Relaxed structures from a DFT study of the bcc Mo(110) / 7.1 O atoms per nm² / bcc Mo(110) junction

They can include metastable forms and reference structures, such as a clean host or a free molecule. Learned potentials proposed many of the starting structures, and made any amorphous part.

The stack (Mo79O4), relaxed in r2SCAN under constraints:
83
Lattice="7.7178 0 0 2.5726 7.2764 0 0 0 34" pbc="T T F"
Mo 3.859 0 6.5
Mo 1.286 0.91 6.5
Mo 6.432 1.819 6.5
Mo 3.859 2.729 6.5
Mo 1.286 3.638 6.5
Mo 6.432 4.548 6.5
Mo 3.859 5.457 6.5
Mo 9.004 6.367 6.5
Mo 0 0 8.728
Mo 5.145 0.91 8.728
Mo 2.573 1.819 8.728
Mo 7.718 2.729 8.728
Mo 5.145 3.638 8.728
Mo 2.573 4.548 8.728
Mo 7.718 5.457 8.728
Mo 5.145 6.367 8.728
Mo 1.275 0.927 10.949
Mo 6.426 4.554 10.948
Mo 3.858 5.442 10.933
Mo 6.449 7.273 10.932
Mo 6.428 1.836 10.978
Mo 3.846 2.743 10.969
Mo 8.99 3.648 10.978
Mo 8.995 6.385 10.971
Mo 2.636 1.729 13.11
Mo 5.164 6.339 13.106
Mo 2.641 7.195 13.109
Mo 5.136 1.007 13.235
Mo 7.606 2.888 13.242
Mo 5.074 3.739 13.243
Mo 2.482 4.587 13.231
Mo 7.65 5.564 13.242
O 6.918 1.182 14.388
O 1.724 2.97 14.383
O 1.719 0.3 14.515
Mo 3.586 0.312 15.598
Mo 3.676 3.081 15.588
Mo 6.201 4.879 15.595
Mo 3.665 5.822 15.598
Mo 8.737 6.664 15.593
Mo 6.107 2.281 15.831
Mo 8.69 4.104 15.831
O 8.217 2.034 16.618
Mo 7.48 0.412 17.813
Mo 2.277 2.185 17.81
Mo 4.833 1.324 17.879
Mo 4.815 4.075 17.904
Mo 2.295 4.984 17.876
Mo 7.427 5.922 17.903
Mo 4.882 6.746 17.862
Mo 7.352 3.255 18.022
Mo 3.545 0.45 20.113
Mo 0.982 1.352 20.106
Mo 6.115 2.257 20.128
Mo 3.544 3.166 20.099
Mo 8.706 4.088 20.127
Mo 6.105 5.019 20.149
Mo 3.55 5.909 20.112
Mo 8.708 6.817 20.098
Mo 4.831 1.362 22.343
Mo 2.261 5.001 22.342
Mo 4.829 6.825 22.347
Mo 7.41 0.452 22.351
Mo 2.261 2.268 22.351
Mo 7.406 3.181 22.35
Mo 4.83 4.093 22.353
Mo 7.406 5.913 22.352
Mo 3.546 0.454 24.576
Mo 0.974 1.363 24.576
Mo 6.119 2.273 24.576
Mo 3.546 3.182 24.576
Mo 8.691 4.092 24.576
Mo 6.119 5.001 24.576
Mo 3.546 5.911 24.576
Mo 8.691 6.821 24.576
Mo 7.405 0.454 26.804
Mo 4.833 1.363 26.804
Mo 2.26 2.273 26.804
Mo 7.405 3.182 26.804
Mo 4.833 4.092 26.804
Mo 2.26 5.001 26.804
Mo 7.405 5.911 26.804
Mo 4.833 6.821 26.804

The stack (Mo79O4), relaxed in r2SCAN under constraints:
83
Lattice="7.7178 0 0 2.5726 7.2764 0 0 0 34" pbc="T T F"
Mo 3.859 0 6.5
Mo 1.286 0.91 6.5
Mo 6.432 1.819 6.5
Mo 3.859 2.729 6.5
Mo 1.286 3.638 6.5
Mo 6.432 4.548 6.5
Mo 3.859 5.457 6.5
Mo 9.004 6.367 6.5
Mo 0 0 8.728
Mo 5.145 0.91 8.728
Mo 2.573 1.819 8.728
Mo 7.718 2.729 8.728
Mo 5.145 3.638 8.728
Mo 2.573 4.548 8.728
Mo 7.718 5.457 8.728
Mo 5.145 6.367 8.728
Mo 3.857 5.459 10.95
Mo 3.86 0.004 10.952
Mo 1.289 0.914 10.954
Mo 6.427 1.824 10.959
Mo 3.866 2.724 10.96
Mo 8.998 3.639 10.952
Mo 6.435 4.541 10.959
Mo 9 6.367 10.953
Mo 7.705 0.019 13.181
Mo 5.14 0.927 13.213
Mo 2.559 1.834 13.198
Mo 7.702 2.74 13.213
Mo 5.138 3.647 13.18
Mo 2.57 4.532 13.157
Mo 7.708 5.477 13.201
Mo 5.163 6.363 13.155
Mo 1.349 0.821 15.332
Mo 3.878 5.427 15.329
Mo 9.072 6.286 15.332
Mo 3.846 0.09 15.469
Mo 6.317 1.98 15.477
Mo 3.793 2.827 15.471
Mo 8.921 3.677 15.464
Mo 6.365 4.649 15.47
O 5.631 0.261 16.62
O 8.164 2.056 16.614
O 3.006 6.666 16.737
Mo 2.388 2.175 17.815
Mo 4.913 3.97 17.821
Mo 2.381 4.909 17.819
Mo 7.444 5.756 17.82
Mo 4.871 6.674 17.821
Mo 4.821 1.367 18.059
Mo 7.407 3.191 18.059
O 6.93 1.125 18.843
Mo 0.985 1.274 20.041
Mo 8.767 6.782 20.044
Mo 3.544 0.417 20.104
Mo 3.526 3.163 20.131
Mo 8.724 4.078 20.102
Mo 6.141 5.013 20.13
Mo 3.595 5.837 20.091
Mo 6.065 2.346 20.248
Mo 7.409 0.447 22.338
Mo 2.257 2.259 22.325
Mo 2.262 5.002 22.344
Mo 7.418 5.906 22.324
Mo 4.83 6.82 22.344
Mo 4.828 1.349 22.355
Mo 7.418 3.181 22.354
Mo 4.817 4.111 22.374
Mo 3.544 0.455 24.574
Mo 0.972 1.365 24.574
Mo 6.117 2.274 24.574
Mo 3.544 3.184 24.574
Mo 8.689 4.093 24.574
Mo 6.117 5.003 24.574
Mo 3.544 5.912 24.574
Mo 8.689 6.822 24.574
Mo 7.403 0.455 26.802
Mo 4.831 1.365 26.802
Mo 2.258 2.274 26.802
Mo 7.403 3.184 26.802
Mo 4.831 4.093 26.802
Mo 2.258 5.003 26.802
Mo 7.403 5.912 26.802
Mo 4.831 6.822 26.802

The stack (Mo79O4), relaxed in r2SCAN under constraints:
83
Lattice="7.7178 0 0 2.5726 7.2764 0 0 0 34" pbc="T T F"
Mo 3.859 0 6.5
Mo 1.286 0.91 6.5
Mo 6.432 1.819 6.5
Mo 3.859 2.729 6.5
Mo 1.286 3.638 6.5
Mo 6.432 4.548 6.5
Mo 3.859 5.457 6.5
Mo 9.004 6.367 6.5
Mo 0 0 8.728
Mo 5.145 0.91 8.728
Mo 2.573 1.819 8.728
Mo 7.718 2.729 8.728
Mo 5.145 3.638 8.728
Mo 2.573 4.548 8.728
Mo 7.718 5.457 8.728
Mo 5.145 6.367 8.728
Mo 6.432 4.545 10.95
Mo 3.85 0.008 10.957
Mo 1.286 0.908 10.959
Mo 6.429 1.808 10.955
Mo 3.861 2.725 10.967
Mo 9.001 3.635 10.954
Mo 3.856 5.458 10.955
Mo 9.009 6.368 10.954
Mo 7.702 5.488 13.145
Mo 5.168 0.901 13.227
Mo 2.584 1.813 13.208
Mo 7.716 2.711 13.175
Mo 5.144 3.616 13.184
Mo 2.577 4.529 13.193
Mo 5.148 6.379 13.164
Mo 2.59 7.274 13.214
Mo 8.89 3.674 15.269
Mo 6.372 4.575 15.3
Mo 1.361 0.807 15.448
Mo 3.888 5.434 15.432
Mo 9.067 6.328 15.448
Mo 6.468 7.244 15.428
Mo 6.488 1.754 15.51
Mo 3.889 2.678 15.532
O 2.167 2.743 16.709
O 7.249 3.361 16.737
Mo 7.707 5.329 17.508
Mo 2.69 7.163 17.71
Mo 5.264 0.652 17.761
Mo 5.404 3.331 17.817
Mo 2.882 4.421 17.769
Mo 5.284 6.12 17.762
Mo 2.775 1.394 18.018
O 0.764 1.615 18.792
O 8.774 4.308 18.819
Mo 6.716 1.44 20.021
Mo 9.288 5.948 19.999
Mo 4.167 2.337 20.081
Mo 6.68 4.189 20.078
Mo 4.171 5.028 20.099
Mo 6.738 6.864 20.101
Mo 1.612 0.378 20.225
Mo 1.606 3.055 20.252
Mo 5.469 0.463 22.301
Mo 5.47 3.187 22.319
Mo 2.882 4.09 22.339
Mo 8.039 5.002 22.327
Mo 2.873 6.818 22.341
Mo 2.918 1.329 22.378
Mo 8.023 2.267 22.353
Mo 5.485 5.898 22.365
Mo 1.609 0.441 24.57
Mo 6.754 1.351 24.57
Mo 4.182 2.26 24.57
Mo 1.609 3.17 24.57
Mo 6.754 4.079 24.57
Mo 4.182 4.989 24.57
Mo 9.327 5.898 24.57
Mo 6.754 6.808 24.57
Mo 5.468 0.441 26.798
Mo 2.896 1.351 26.798
Mo 8.041 2.26 26.798
Mo 5.468 3.17 26.798
Mo 2.896 4.079 26.798
Mo 8.041 4.989 26.798
Mo 5.468 5.898 26.798
Mo 2.895 6.808 26.798

The stack (Mo80O4), relaxed in r2SCAN under constraints:
84
Lattice="7.7178 0 0 2.5726 7.2764 0 0 0 34" pbc="T T F"
Mo 3.859 0 6.5
Mo 1.286 0.91 6.5
Mo 6.432 1.819 6.5
Mo 3.859 2.729 6.5
Mo 1.286 3.638 6.5
Mo 6.432 4.548 6.5
Mo 3.859 5.457 6.5
Mo 9.004 6.367 6.5
Mo 0 0 8.728
Mo 5.145 0.91 8.728
Mo 2.573 1.819 8.728
Mo 7.718 2.729 8.728
Mo 5.145 3.638 8.728
Mo 2.573 4.548 8.728
Mo 7.718 5.457 8.728
Mo 5.145 6.367 8.728
Mo 3.863 2.736 10.948
Mo 1.283 0.905 10.954
Mo 6.429 1.82 10.96
Mo 9.001 3.64 10.953
Mo 6.433 4.55 10.956
Mo 3.854 5.445 10.954
Mo 9.009 6.359 10.958
Mo 6.429 7.275 10.955
Mo 5.177 0.906 13.14
Mo 2.54 1.838 13.174
Mo 7.714 2.753 13.179
Mo 5.136 3.656 13.212
Mo 2.585 4.547 13.207
Mo 7.742 5.419 13.223
Mo 5.168 6.334 13.198
Mo 2.591 7.233 13.186
Mo 3.89 0.022 15.177
Mo 1.251 0.914 15.276
Mo 6.444 1.846 15.28
Mo 3.821 2.774 15.374
Mo 9.103 6.243 15.467
Mo 1.313 3.518 15.555
Mo 6.431 4.398 15.576
Mo 3.847 5.366 15.622
O 7.349 6.142 16.569
O 4.92 7.049 16.559
O 4.141 1.499 16.949
O 6.57 0.592 16.959
Mo 7.643 2.275 17.897
Mo 5.059 3.243 17.943
Mo 2.46 4.123 17.963
Mo 2.387 1.399 18.051
Mo 7.669 4.867 18.144
Mo 5.047 5.795 18.238
Mo 2.521 6.727 18.242
Mo 5.028 0.343 18.341
Mo 1.182 0.409 20.332
Mo 6.322 1.307 20.321
Mo 3.749 2.222 20.295
Mo 1.188 3.094 20.311
Mo 6.355 3.986 20.306
Mo 3.777 4.888 20.339
Mo 8.95 5.803 20.344
Mo 6.314 6.736 20.379
Mo 5.061 0.366 22.563
Mo 2.482 1.282 22.561
Mo 7.636 2.197 22.564
Mo 5.058 3.092 22.562
Mo 2.489 4.002 22.566
Mo 7.628 4.905 22.57
Mo 5.062 5.821 22.558
Mo 2.489 6.736 22.565
Mo 1.201 0.364 24.791
Mo 6.346 1.274 24.791
Mo 3.774 2.183 24.791
Mo 1.201 3.093 24.791
Mo 6.346 4.003 24.791
Mo 3.774 4.912 24.791
Mo 8.919 5.822 24.791
Mo 6.346 6.731 24.791
Mo 5.06 0.364 27.019
Mo 2.488 1.274 27.019
Mo 7.633 2.183 27.019
Mo 5.06 3.093 27.019
Mo 2.488 4.003 27.019
Mo 7.633 4.912 27.019
Mo 5.06 5.822 27.019
Mo 2.488 6.731 27.019

The stack (Mo79O4), relaxed in r2SCAN under constraints:
83
Lattice="7.7178 0 0 2.5726 7.2764 0 0 0 34" pbc="T T F"
Mo 3.859 0 6.5
Mo 1.286 0.91 6.5
Mo 6.432 1.819 6.5
Mo 3.859 2.729 6.5
Mo 1.286 3.638 6.5
Mo 6.432 4.548 6.5
Mo 3.859 5.457 6.5
Mo 9.004 6.367 6.5
Mo 0 0 8.728
Mo 5.145 0.91 8.728
Mo 2.573 1.819 8.728
Mo 7.718 2.729 8.728
Mo 5.145 3.638 8.728
Mo 2.573 4.548 8.728
Mo 7.718 5.457 8.728
Mo 5.145 6.367 8.728
Mo 3.859 5.463 10.949
Mo 3.849 0.002 10.953
Mo 1.29 0.904 10.963
Mo 6.428 1.815 10.953
Mo 3.862 2.727 10.964
Mo 1.287 3.639 10.954
Mo 6.435 4.542 10.952
Mo 9.009 6.364 10.961
Mo 5.156 0.9 13.205
Mo 2.585 1.801 13.202
Mo 7.726 2.715 13.184
Mo 5.119 3.656 13.163
Mo 2.583 4.536 13.206
Mo 7.711 5.491 13.158
Mo 5.157 6.351 13.196
Mo 2.601 7.262 13.204
Mo 6.319 1.901 15.287
Mo 8.965 3.745 15.254
Mo 6.455 4.51 15.408
Mo 6.437 7.218 15.434
Mo 1.361 0.832 15.456
Mo 3.87 2.65 15.502
Mo 3.931 5.386 15.487
Mo 9.088 6.339 15.477
O 7.302 0.802 16.64
O 1.951 2.537 16.694
Mo 7.764 5.362 17.525
Mo 5.304 0.662 17.765
Mo 5.28 3.401 17.758
Mo 2.801 4.301 17.802
Mo 5.34 6.068 17.812
Mo 2.865 6.868 18.049
Mo 2.856 1.38 18.055
O 0.791 1.549 18.93
O 8.646 4.203 18.881
Mo 6.7 4.132 20.038
Mo 6.733 1.391 20.092
Mo 4.202 2.261 20.142
Mo 9.292 5.85 20.114
Mo 6.762 6.814 20.149
Mo 4.19 4.937 20.175
Mo 1.657 0.298 20.307
Mo 1.63 2.994 20.305
Mo 5.493 0.392 22.359
Mo 2.948 1.267 22.444
Mo 8.054 2.193 22.412
Mo 5.499 3.113 22.374
Mo 2.912 4.017 22.399
Mo 8.057 4.924 22.387
Mo 5.515 5.811 22.418
Mo 2.899 6.742 22.403
Mo 1.637 0.364 24.63
Mo 6.782 1.274 24.63
Mo 4.209 2.183 24.63
Mo 1.637 3.093 24.63
Mo 6.782 4.002 24.63
Mo 4.209 4.912 24.63
Mo 9.354 5.821 24.63
Mo 6.782 6.731 24.63
Mo 5.496 0.364 26.858
Mo 2.923 1.274 26.858
Mo 8.068 2.183 26.858
Mo 5.496 3.093 26.858
Mo 2.923 4.002 26.858
Mo 8.068 4.912 26.858
Mo 5.496 5.821 26.858
Mo 2.923 6.731 26.858

The stack (Mo79O4), relaxed in r2SCAN under constraints:
83
Lattice="7.7178 0 0 2.5726 7.2764 0 0 0 34" pbc="T T F"
Mo 3.859 0 6.5
Mo 1.286 0.91 6.5
Mo 6.432 1.819 6.5
Mo 3.859 2.729 6.5
Mo 1.286 3.638 6.5
Mo 6.432 4.548 6.5
Mo 3.859 5.457 6.5
Mo 9.004 6.367 6.5
Mo 0 0 8.728
Mo 5.145 0.91 8.728
Mo 2.573 1.819 8.728
Mo 7.718 2.729 8.728
Mo 5.145 3.638 8.728
Mo 2.573 4.548 8.728
Mo 7.718 5.457 8.728
Mo 5.145 6.367 8.728
Mo 6.434 4.543 10.95
Mo 1.292 0.903 10.959
Mo 6.43 1.816 10.953
Mo 3.859 2.725 10.962
Mo 1.29 3.638 10.953
Mo 3.861 5.463 10.952
Mo 9.01 6.365 10.962
Mo 6.425 7.275 10.953
Mo 5.117 3.653 13.149
Mo 5.15 0.902 13.206
Mo 2.584 1.79 13.201
Mo 7.731 2.71 13.175
Mo 2.58 4.539 13.209
Mo 7.713 5.487 13.152
Mo 5.159 6.349 13.202
Mo 2.597 7.256 13.202
Mo 6.322 1.919 15.268
Mo 8.945 3.772 15.271
Mo 1.354 0.815 15.444
Mo 6.456 4.518 15.37
Mo 3.852 2.644 15.501
Mo 3.935 5.378 15.482
Mo 9.089 6.351 15.496
Mo 6.479 7.18 15.481
O 7.289 0.821 16.623
O 1.938 2.496 16.624
Mo 5.318 3.393 17.72
Mo 7.892 5.214 17.72
Mo 5.29 0.652 17.753
Mo 2.769 4.327 17.755
Mo 5.326 6.115 17.802
Mo 2.844 1.438 18.038
Mo 2.84 6.892 18.039
O 7.222 3.433 18.337
O 0.828 1.552 18.895
Mo 6.707 1.436 20.091
Mo 4.161 2.345 20.104
Mo 1.552 3.244 20.094
Mo 6.651 4.236 20.111
Mo 4.134 5.027 20.111
Mo 9.262 5.955 20.105
Mo 6.742 6.874 20.11
Mo 1.653 0.39 20.295
Mo 5.444 0.506 22.323
Mo 2.85 4.128 22.322
Mo 2.876 1.409 22.375
Mo 8.005 2.318 22.358
Mo 5.44 3.226 22.355
Mo 8.005 5.041 22.353
Mo 5.454 5.926 22.405
Mo 2.856 6.855 22.372
Mo 1.581 0.49 24.589
Mo 6.726 1.4 24.589
Mo 4.153 2.309 24.589
Mo 1.581 3.219 24.589
Mo 6.726 4.128 24.589
Mo 4.153 5.038 24.589
Mo 9.298 5.948 24.589
Mo 6.726 6.857 24.589
Mo 5.44 0.49 26.817
Mo 2.867 1.4 26.817
Mo 8.012 2.309 26.817
Mo 5.44 3.219 26.817
Mo 2.867 4.128 26.817
Mo 8.012 5.038 26.817
Mo 5.44 5.948 26.817
Mo 2.867 6.857 26.817

The stack (Mo79O4), relaxed in r2SCAN under constraints:
83
Lattice="7.7178 0 0 2.5726 7.2764 0 0 0 34" pbc="T T F"
Mo 3.859 0 6.5
Mo 1.286 0.91 6.5
Mo 6.432 1.819 6.5
Mo 3.859 2.729 6.5
Mo 1.286 3.638 6.5
Mo 6.432 4.548 6.5
Mo 3.859 5.457 6.5
Mo 9.004 6.367 6.5
Mo 0 0 8.728
Mo 5.145 0.91 8.728
Mo 2.573 1.819 8.728
Mo 7.718 2.729 8.728
Mo 5.145 3.638 8.728
Mo 2.573 4.548 8.728
Mo 7.718 5.457 8.728
Mo 5.145 6.367 8.728
Mo 3.852 0.001 10.953
Mo 1.28 0.915 10.956
Mo 6.427 1.82 10.955
Mo 3.852 2.722 10.964
Mo 1.286 3.626 10.959
Mo 6.435 4.539 10.95
Mo 3.854 5.451 10.95
Mo 9.009 6.364 10.953
Mo 5.149 6.37 13.144
Mo 0.004 0.005 13.171
Mo 5.169 0.908 13.185
Mo 2.582 1.819 13.208
Mo 7.753 2.699 13.235
Mo 5.17 3.614 13.196
Mo 2.576 4.518 13.208
Mo 7.744 5.448 13.158
Mo 6.482 4.541 15.243
Mo 3.846 0.027 15.346
Mo 3.778 5.461 15.307
Mo 8.952 6.358 15.387
Mo 1.355 0.781 15.491
Mo 6.517 1.703 15.512
Mo 3.928 2.585 15.502
Mo 1.358 3.42 15.58
O 4.913 4.429 16.644
O 7.178 3.335 16.725
O 2.183 5.127 16.702
O 7.276 6.017 16.718
Mo 5.339 0.411 17.931
Mo 2.804 1.38 17.913
Mo 5.426 6.025 17.956
Mo 2.85 6.831 17.954
Mo 8.033 2.121 18.098
Mo 5.407 3.028 18.077
Mo 2.855 3.939 18.196
Mo 1.582 0.365 20.23
Mo 6.719 1.267 20.22
Mo 1.578 3.116 20.217
Mo 6.702 4.028 20.219
Mo 4.154 4.948 20.195
Mo 9.28 5.863 20.206
Mo 6.724 6.743 20.198
Mo 4.167 2.16 20.255
Mo 5.443 3.107 22.427
Mo 8.009 4.92 22.443
Mo 5.437 5.833 22.449
Mo 2.859 6.734 22.431
Mo 5.437 0.365 22.463
Mo 2.863 1.279 22.45
Mo 8.008 2.181 22.462
Mo 2.868 4.009 22.453
Mo 1.579 0.37 24.674
Mo 6.724 1.28 24.674
Mo 4.152 2.189 24.674
Mo 1.579 3.099 24.674
Mo 6.724 4.008 24.674
Mo 4.152 4.918 24.674
Mo 9.297 5.828 24.674
Mo 6.724 6.737 24.674
Mo 5.438 0.37 26.902
Mo 2.865 1.28 26.902
Mo 8.011 2.189 26.902
Mo 5.438 3.099 26.902
Mo 2.865 4.008 26.902
Mo 8.011 4.918 26.902
Mo 5.438 5.828 26.902
Mo 2.865 6.737 26.902

The stack (Mo79O4), relaxed in r2SCAN under constraints:
83
Lattice="7.7178 0 0 2.5726 7.2764 0 0 0 34" pbc="T T F"
Mo 3.859 0 6.5
Mo 1.286 0.91 6.5
Mo 6.432 1.819 6.5
Mo 3.859 2.729 6.5
Mo 1.286 3.638 6.5
Mo 6.432 4.548 6.5
Mo 3.859 5.457 6.5
Mo 9.004 6.367 6.5
Mo 0 0 8.728
Mo 5.145 0.91 8.728
Mo 2.573 1.819 8.728
Mo 7.718 2.729 8.728
Mo 5.145 3.638 8.728
Mo 2.573 4.548 8.728
Mo 7.718 5.457 8.728
Mo 5.145 6.367 8.728
Mo 9.001 3.639 10.931
Mo 6.428 4.544 10.946
Mo 9.01 6.368 10.946
Mo 3.852 0.009 10.969
Mo 1.285 0.9 10.962
Mo 6.416 1.807 10.959
Mo 3.868 2.727 10.961
Mo 3.873 5.465 10.957
Mo 7.721 5.454 13.107
Mo 5.142 0.856 13.195
Mo 2.547 1.857 13.155
Mo 7.698 2.729 13.159
Mo 5.152 3.641 13.21
Mo 2.578 4.565 13.161
Mo 5.196 6.352 13.196
Mo 10.285 7.272 13.21
Mo 1.461 0.745 15.322
Mo 3.95 2.508 15.317
Mo 8.835 3.876 15.285
O 5.324 6.513 15.339
O 4.946 0.791 15.354
Mo 6.589 1.992 15.471
Mo 6.384 4.712 15.502
Mo 3.643 5.365 15.469
Mo 8.867 6.466 15.499
O 8.493 2.231 16.418
O 2.783 3.652 16.419
Mo 7.619 0.088 17.792
Mo 5.018 1.033 17.766
Mo 5.095 3.756 17.783
Mo 7.616 5.598 17.813
Mo 5.063 6.522 17.781
Mo 2.522 1.885 17.882
Mo 7.491 2.979 17.984
Mo 2.406 4.839 17.989
Mo 3.759 0.14 20.046
Mo 1.175 1.071 20.033
Mo 6.297 1.963 20.049
Mo 3.742 2.882 20.033
Mo 3.768 5.628 20.044
Mo 8.882 3.809 20.086
Mo 6.285 4.738 20.086
Mo 8.865 6.569 20.082
Mo 7.599 0.162 22.282
Mo 5.014 1.081 22.299
Mo 2.456 1.982 22.282
Mo 7.594 2.894 22.296
Mo 5.027 3.803 22.283
Mo 2.452 4.714 22.296
Mo 7.598 5.623 22.299
Mo 5.022 6.544 22.299
Mo 3.738 0.167 24.519
Mo 1.165 1.076 24.519
Mo 6.31 1.986 24.519
Mo 3.738 2.895 24.519
Mo 8.883 3.805 24.519
Mo 6.31 4.714 24.519
Mo 3.738 5.624 24.519
Mo 8.883 6.534 24.519
Mo 7.597 0.167 26.747
Mo 5.024 1.076 26.747
Mo 2.452 1.986 26.747
Mo 7.597 2.895 26.747
Mo 5.024 3.805 26.747
Mo 2.452 4.714 26.747
Mo 7.597 5.624 26.747
Mo 5.024 6.534 26.747

The stack (Mo80O4), relaxed in r2SCAN under constraints:
84
Lattice="7.7178 0 0 2.5726 7.2764 0 0 0 34" pbc="T T F"
Mo 3.859 0 6.5
Mo 1.286 0.91 6.5
Mo 6.432 1.819 6.5
Mo 3.859 2.729 6.5
Mo 1.286 3.638 6.5
Mo 6.432 4.548 6.5
Mo 3.859 5.457 6.5
Mo 9.004 6.367 6.5
Mo 0 0 8.728
Mo 5.145 0.91 8.728
Mo 2.573 1.819 8.728
Mo 7.718 2.729 8.728
Mo 5.145 3.638 8.728
Mo 2.573 4.548 8.728
Mo 7.718 5.457 8.728
Mo 5.145 6.367 8.728
Mo 9.015 6.365 10.948
Mo 3.852 0.009 10.958
Mo 1.296 0.907 10.952
Mo 6.423 1.824 10.951
Mo 3.865 2.725 10.955
Mo 8.999 3.64 10.952
Mo 6.439 4.552 10.959
Mo 3.862 5.456 10.962
Mo 7.7 0.034 13.182
Mo 5.15 0.898 13.176
Mo 2.562 1.837 13.198
Mo 7.724 2.694 13.166
Mo 5.152 3.631 13.233
Mo 2.596 4.523 13.158
Mo 7.691 5.486 13.172
Mo 5.141 6.38 13.21
Mo 8.906 3.698 15.316
Mo 9.13 6.263 15.342
Mo 3.745 0.125 15.419
Mo 3.928 2.73 15.365
Mo 6.571 4.432 15.393
Mo 3.772 5.611 15.38
Mo 1.266 0.883 15.523
Mo 6.438 1.833 15.532
O 5.508 0.191 16.518
O 4.039 4.25 16.798
O 6.261 5.823 16.789
O 1.882 3.076 17.063
Mo 0.063 0.032 18.059
Mo 7.735 2.747 18.051
Mo 2.661 1.689 18.246
Mo 5.241 3.489 18.196
Mo 2.524 4.717 18.166
Mo 7.729 5.408 18.22
Mo 5.061 6.52 18.206
Mo 5.155 1.041 18.271
Mo 1.292 0.958 20.402
Mo 6.497 1.821 20.417
Mo 3.872 2.784 20.412
Mo 1.328 3.652 20.411
Mo 6.467 4.558 20.353
Mo 3.88 5.488 20.376
Mo 9.023 6.401 20.389
Mo 6.482 7.267 20.426
Mo 0.033 0.012 22.634
Mo 5.177 0.935 22.633
Mo 2.605 1.83 22.636
Mo 7.747 2.758 22.634
Mo 5.174 3.654 22.626
Mo 2.597 4.576 22.627
Mo 7.753 5.472 22.63
Mo 5.177 6.384 22.623
Mo 3.892 0.021 24.857
Mo 1.319 0.931 24.857
Mo 6.464 1.84 24.857
Mo 3.892 2.75 24.857
Mo 1.319 3.659 24.857
Mo 6.464 4.569 24.857
Mo 3.892 5.478 24.857
Mo 9.037 6.388 24.857
Mo 0.033 0.021 27.085
Mo 5.178 0.931 27.085
Mo 2.606 1.84 27.085
Mo 7.751 2.75 27.085
Mo 5.178 3.659 27.085
Mo 2.605 4.569 27.085
Mo 7.751 5.478 27.085
Mo 5.178 6.388 27.085

The stack (Mo80O4), relaxed in r2SCAN under constraints:
84
Lattice="7.7178 0 0 2.5726 7.2764 0 0 0 34" pbc="T T F"
Mo 3.859 0 6.5
Mo 1.286 0.91 6.5
Mo 6.432 1.819 6.5
Mo 3.859 2.729 6.5
Mo 1.286 3.638 6.5
Mo 6.432 4.548 6.5
Mo 3.859 5.457 6.5
Mo 9.004 6.367 6.5
Mo 0 0 8.728
Mo 5.145 0.91 8.728
Mo 2.573 1.819 8.728
Mo 7.718 2.729 8.728
Mo 5.145 3.638 8.728
Mo 2.573 4.548 8.728
Mo 7.718 5.457 8.728
Mo 5.145 6.367 8.728
Mo 1.287 0.911 10.949
Mo 6.436 1.824 10.957
Mo 3.861 2.73 10.952
Mo 8.998 3.639 10.958
Mo 6.439 4.54 10.961
Mo 3.862 5.453 10.955
Mo 9.005 6.369 10.951
Mo 6.436 7.273 10.953
Mo 7.713 0.013 13.164
Mo 5.147 0.905 13.169
Mo 2.561 1.828 13.166
Mo 7.733 2.706 13.249
Mo 5.174 3.609 13.21
Mo 2.571 4.547 13.165
Mo 7.733 5.424 13.215
Mo 5.159 6.341 13.183
Mo 3.81 0.002 15.329
Mo 3.842 2.695 15.277
Mo 3.883 5.502 15.315
Mo 9.069 6.377 15.286
Mo 1.332 0.844 15.464
Mo 6.566 1.744 15.539
Mo 1.314 3.48 15.542
Mo 6.502 4.478 15.525
O 4.701 1.496 16.729
O 7.454 6.168 16.731
O 4.536 4.125 16.753
O 2.113 5.137 16.762
Mo 2.863 1.275 17.946
Mo 2.968 6.816 17.94
Mo 8.101 2.177 18.021
Mo 5.511 5.825 17.955
Mo 5.597 0.342 18.201
Mo 5.625 3.027 18.162
Mo 2.954 3.923 18.206
Mo 8.13 4.797 18.155
Mo 1.695 0.311 20.234
Mo 6.868 1.191 20.318
Mo 4.281 2.111 20.316
Mo 1.715 3.006 20.319
Mo 6.837 3.95 20.302
Mo 4.269 4.874 20.274
Mo 9.429 5.748 20.318
Mo 6.83 6.684 20.268
Mo 5.571 0.291 22.531
Mo 2.997 1.196 22.526
Mo 8.146 2.11 22.534
Mo 5.57 3.024 22.529
Mo 3 3.928 22.533
Mo 8.142 4.844 22.53
Mo 5.565 5.758 22.522
Mo 3.005 6.659 22.526
Mo 1.712 0.291 24.756
Mo 6.857 1.201 24.756
Mo 4.284 2.11 24.756
Mo 1.712 3.02 24.756
Mo 6.857 3.929 24.756
Mo 4.284 4.839 24.756
Mo 9.43 5.748 24.756
Mo 6.857 6.658 24.756
Mo 5.571 0.291 26.984
Mo 2.998 1.201 26.984
Mo 8.143 2.11 26.984
Mo 5.571 3.02 26.984
Mo 2.998 3.929 26.984
Mo 8.143 4.839 26.984
Mo 5.571 5.748 26.984
Mo 2.998 6.658 26.984
